Relaxed structures from a DFT study of MgCp2 adsorbed on bare Ru(0001)

They can include metastable forms and reference structures, such as a clean host or a free molecule. Learned potentials proposed many of the starting structures, and made any amorphous part.

A slab (C10H10MgRu64), relaxed in r2SCAN+rVV10 with the first 32 atoms held:
85
Lattice="10.788 0 0 -5.394 9.3427 0 0 0 27" pbc="T T F"
Ru 0 1.557 5
Ru 2.697 1.557 5
Ru 5.394 1.557 5
Ru 8.091 1.557 5
Ru -1.349 3.893 5
Ru 1.349 3.893 5
Ru 4.045 3.893 5
Ru 6.743 3.893 5
Ru -2.697 6.229 5
Ru 0 6.229 5
Ru 2.697 6.229 5
Ru 5.394 6.229 5
Ru -4.045 8.564 5
Ru -1.349 8.564 5
Ru 1.349 8.564 5
Ru 4.045 8.564 5
Ru 1.349 0.779 7.126
Ru 4.045 0.779 7.126
Ru 6.743 0.779 7.126
Ru 9.44 0.779 7.126
Ru 0 3.114 7.126
Ru 2.697 3.114 7.126
Ru 5.394 3.114 7.126
Ru 8.091 3.114 7.126
Ru -1.349 5.45 7.126
Ru 1.349 5.45 7.126
Ru 4.045 5.45 7.126
Ru 6.743 5.45 7.126
Ru -2.697 7.786 7.126
Ru 0 7.786 7.126
Ru 2.697 7.786 7.126
Ru 5.394 7.786 7.126
Ru 1.344 3.895 9.217
Ru 4.061 3.885 9.241
Ru 6.746 3.89 9.244
Ru 0 6.22 9.247
Ru 5.404 6.223 9.244
Ru -1.34 8.548 9.207
Ru -4.036 8.569 9.244
Ru 4.044 8.556 9.242
Ru 2.702 1.549 9.251
Ru 8.096 1.543 9.251
Ru 0.01 1.551 9.254
Ru 5.406 1.561 9.251
Ru -1.33 3.895 9.253
Ru -2.689 6.214 9.254
Ru 2.705 6.228 9.26
Ru 1.353 8.557 9.251
Ru 4.053 0.698 11.245
Ru 2.69 3.171 11.245
Ru 9.457 0.748 11.315
Ru 0.042 3.12 11.341
Ru 8.069 3.131 11.298
Ru -1.356 5.479 11.293
Ru 1.369 5.451 11.284
Ru 4.031 5.455 11.292
Ru 6.75 5.492 11.284
Ru 5.394 7.737 11.275
Ru -2.673 7.771 11.287
Ru -0.017 7.771 11.29
Ru 2.709 7.759 11.29
Ru 1.363 0.767 11.396
Ru 6.708 0.753 11.35
Ru 5.384 3.136 11.39
H 9.587 0.869 13.179
C -0.165 1.37 13.186
C 6.905 2.525 13.196
H 7.925 3.045 13.185
Mg 3.361 1.912 13.428
H 7.603 0.432 13.697
C 6.798 1.155 13.675
C -0.037 2.733 13.68
H -0.821 3.479 13.683
C 0.894 0.598 13.797
C 5.829 3.275 13.803
H 5.807 4.353 13.879
H -4.501 8.861 13.868
C 5.722 1.111 14.601
C 1.03 2.751 14.616
C 1.562 1.463 14.732
C 5.167 2.389 14.72
H 5.437 0.234 15.167
H 1.324 3.619 15.191
H 2.249 1.121 15.501
H 4.459 2.709 15.482

A slab (C10H10MgRu64), relaxed in r2SCAN+rVV10 with the first 32 atoms held:
85
Lattice="10.788 0 0 -5.394 9.3427 0 0 0 27" pbc="T T F"
Ru 0 1.557 5
Ru 2.697 1.557 5
Ru 5.394 1.557 5
Ru 8.091 1.557 5
Ru -1.349 3.893 5
Ru 1.349 3.893 5
Ru 4.045 3.893 5
Ru 6.743 3.893 5
Ru -2.697 6.229 5
Ru 0 6.229 5
Ru 2.697 6.229 5
Ru 5.394 6.229 5
Ru -4.045 8.564 5
Ru -1.349 8.564 5
Ru 1.349 8.564 5
Ru 4.045 8.564 5
Ru 1.349 0.779 7.126
Ru 4.045 0.779 7.126
Ru 6.743 0.779 7.126
Ru 9.44 0.779 7.126
Ru 0 3.114 7.126
Ru 2.697 3.114 7.126
Ru 5.394 3.114 7.126
Ru 8.091 3.114 7.126
Ru -1.349 5.45 7.126
Ru 1.349 5.45 7.126
Ru 4.045 5.45 7.126
Ru 6.743 5.45 7.126
Ru -2.697 7.786 7.126
Ru 0 7.786 7.126
Ru 2.697 7.786 7.126
Ru 5.394 7.786 7.126
Ru 2.707 1.545 9.239
Ru -1.34 3.884 9.237
Ru 1.355 3.889 9.239
Ru 4.061 3.89 9.239
Ru 6.748 3.886 9.238
Ru -2.697 6.229 9.239
Ru 0.012 6.225 9.237
Ru 5.409 6.218 9.235
Ru -4.029 8.557 9.234
Ru -1.34 8.563 9.238
Ru 8.1 1.547 9.257
Ru 0.014 1.553 9.256
Ru 5.4 1.554 9.254
Ru 2.708 6.219 9.256
Ru 1.362 8.562 9.257
Ru 4.057 8.558 9.26
Ru 1.349 0.799 11.289
Ru 4.055 0.809 11.291
Ru 6.745 0.777 11.302
Ru 9.45 0.779 11.296
Ru 0.023 3.094 11.288
Ru 2.697 3.114 11.298
Ru 5.372 3.09 11.291
Ru 8.082 3.069 11.281
Ru -1.326 5.438 11.299
Ru 1.378 5.441 11.288
Ru 4.028 5.439 11.289
Ru 0.035 7.816 11.281
Ru 2.702 7.776 11.295
Ru 5.379 7.795 11.276
Ru 6.74 5.428 11.421
Ru -2.68 7.798 11.423
C 7.682 5.085 13.414
C -1.73 5.675 13.392
C -1.917 7.16 13.417
C 6.694 6.167 13.487
C -3.351 7.464 13.487
H 7.495 4.078 13.779
H -1.144 7.831 13.785
H -0.902 5.199 13.919
H 5.701 6.066 13.911
H -3.766 8.372 13.911
Mg -2.741 6.252 15.378
H -1.057 4.591 17.246
H 7.077 4.173 17.333
C 7.568 5.135 17.321
C -1.819 5.356 17.276
C -1.595 6.757 17.297
H -0.632 7.246 17.288
C 6.925 6.4 17.372
H 5.86 6.569 17.43
C -2.858 7.402 17.358
H -3.024 8.469 17.402

A slab (C10H10MgRu64), relaxed in rev-vdW-DF2 with the first 32 atoms held:
85
Lattice="10.8452 0 0 -5.4226 9.3922 0 0 0 27.1431" pbc="T T F"
Ru 0 1.565 5.026
Ru 2.711 1.565 5.026
Ru 5.423 1.565 5.026
Ru 8.134 1.565 5.026
Ru -1.356 3.914 5.026
Ru 1.356 3.914 5.026
Ru 4.066 3.914 5.026
Ru 6.779 3.914 5.026
Ru -2.711 6.262 5.026
Ru 0 6.262 5.026
Ru 2.711 6.262 5.026
Ru 5.423 6.262 5.026
Ru -4.066 8.609 5.026
Ru -1.356 8.609 5.026
Ru 1.356 8.609 5.026
Ru 4.066 8.609 5.026
Ru 1.356 0.783 7.164
Ru 4.066 0.783 7.164
Ru 6.779 0.783 7.164
Ru 9.49 0.783 7.164
Ru 0 3.131 7.164
Ru 2.711 3.131 7.164
Ru 5.423 3.131 7.164
Ru 8.134 3.131 7.164
Ru -1.356 5.479 7.164
Ru 1.356 5.479 7.164
Ru 4.066 5.479 7.164
Ru 6.779 5.479 7.164
Ru -2.711 7.827 7.164
Ru 0 7.827 7.164
Ru 2.711 7.827 7.164
Ru 5.423 7.827 7.164
Ru 0.01 1.56 9.302
Ru 2.715 1.558 9.298
Ru 5.433 1.569 9.299
Ru 8.138 1.552 9.299
Ru -1.338 3.915 9.3
Ru 1.351 3.916 9.266
Ru 4.082 3.906 9.289
Ru 6.781 3.91 9.294
Ru -2.704 6.248 9.301
Ru -0.001 6.254 9.294
Ru 2.719 6.261 9.307
Ru 5.431 6.257 9.291
Ru -4.059 8.614 9.292
Ru -1.348 8.593 9.257
Ru 1.36 8.602 9.298
Ru 4.065 8.602 9.289
Ru 4.073 0.705 11.307
Ru 2.705 3.183 11.307
Ru 1.373 5.481 11.346
Ru 6.784 5.521 11.345
Ru -2.689 7.812 11.348
Ru 5.422 7.777 11.336
Ru 9.503 0.748 11.375
Ru 6.743 0.754 11.409
Ru 0.041 3.139 11.403
Ru 8.114 3.149 11.358
Ru -1.363 5.506 11.354
Ru 4.055 5.486 11.352
Ru -0.017 7.812 11.351
Ru 2.723 7.801 11.351
Ru 1.37 0.77 11.457
Ru 5.412 3.153 11.452
H 9.632 0.859 13.249
C -0.172 1.373 13.241
C 6.945 2.537 13.249
H 7.971 3.066 13.255
Mg 3.376 1.922 13.497
C 6.84 1.157 13.723
C -0.051 2.745 13.728
H -0.856 3.481 13.749
H 7.659 0.438 13.758
C 0.895 0.608 13.861
C 5.864 3.283 13.864
H -4.526 8.914 13.942
H 5.848 4.369 13.952
C 5.765 1.11 14.659
C 1.014 2.773 14.676
C 1.556 1.485 14.799
C 5.206 2.39 14.786
H 5.483 0.223 15.227
H 1.3 3.651 15.254
H 2.236 1.146 15.587
H 4.512 2.712 15.569

A slab (C10H10MgRu64), relaxed in vdW-DF2 with the first 32 atoms held:
85
Lattice="11.1785 0 0 -5.5893 9.6809 0 0 0 27.9774" pbc="T T F"
Ru 0 1.613 5.181
Ru 2.795 1.613 5.181
Ru 5.589 1.613 5.181
Ru 8.384 1.613 5.181
Ru -1.398 4.034 5.181
Ru 1.398 4.034 5.181
Ru 4.191 4.034 5.181
Ru 6.987 4.034 5.181
Ru -2.795 6.455 5.181
Ru 0 6.455 5.181
Ru 2.795 6.455 5.181
Ru 5.589 6.455 5.181
Ru -4.191 8.874 5.181
Ru -1.398 8.874 5.181
Ru 1.398 8.874 5.181
Ru 4.191 8.874 5.181
Ru 1.398 0.807 7.384
Ru 4.191 0.807 7.384
Ru 6.987 0.807 7.384
Ru 9.782 0.807 7.384
Ru 0 3.227 7.384
Ru 2.795 3.227 7.384
Ru 5.589 3.227 7.384
Ru 8.384 3.227 7.384
Ru -1.398 5.647 7.384
Ru 1.398 5.647 7.384
Ru 4.191 5.647 7.384
Ru 6.987 5.647 7.384
Ru -2.795 8.068 7.384
Ru 0 8.068 7.384
Ru 2.795 8.068 7.384
Ru 5.589 8.068 7.384
Ru 0.006 1.61 9.573
Ru 2.792 1.61 9.575
Ru 5.596 1.607 9.6
Ru 8.4 1.608 9.576
Ru -1.381 4.032 9.591
Ru 1.396 4.034 9.589
Ru 4.193 4.035 9.57
Ru 6.998 4.036 9.572
Ru 0.007 6.447 9.581
Ru 5.596 6.446 9.583
Ru -2.785 6.452 9.587
Ru 2.797 6.452 9.587
Ru -4.185 8.871 9.58
Ru -1.392 8.867 9.563
Ru 1.403 8.866 9.562
Ru 4.195 8.87 9.578
Ru 1.43 0.803 11.737
Ru 4.209 0.794 11.704
Ru 6.981 0.792 11.703
Ru 9.758 0.806 11.747
Ru 5.592 3.241 11.704
Ru 2.842 3.26 11.684
Ru 8.347 3.255 11.681
Ru 4.197 5.644 11.701
Ru 6.992 5.647 11.702
Ru -1.397 5.671 11.703
Ru 1.407 5.671 11.704
Ru 5.587 8.009 11.688
Ru -2.765 8.05 11.695
Ru 0.001 8.07 11.711
Ru 2.771 8.052 11.696
Ru 0 3.234 11.782
C 1.167 1.099 14.036
C -0.049 0.329 14.055
C 10.003 1.215 14.054
Mg 5.591 1.663 14.072
C 0.772 2.506 14.118
C -0.642 2.581 14.12
H 5.488 8.947 14.246
H 2.114 0.726 14.396
H 9.023 0.94 14.412
H 1.442 3.312 14.379
H -1.22 3.445 14.411
C 5.048 0.574 16.126
C 6.466 0.73 16.092
C 6.756 2.128 16.108
H 7.74 2.573 16.116
C 5.518 2.836 16.149
H -1.075 9.316 16.143
H 1.6 9.61 16.083
C 4.462 1.875 16.162
H 3.407 2.095 16.224
H 5.402 3.909 16.185
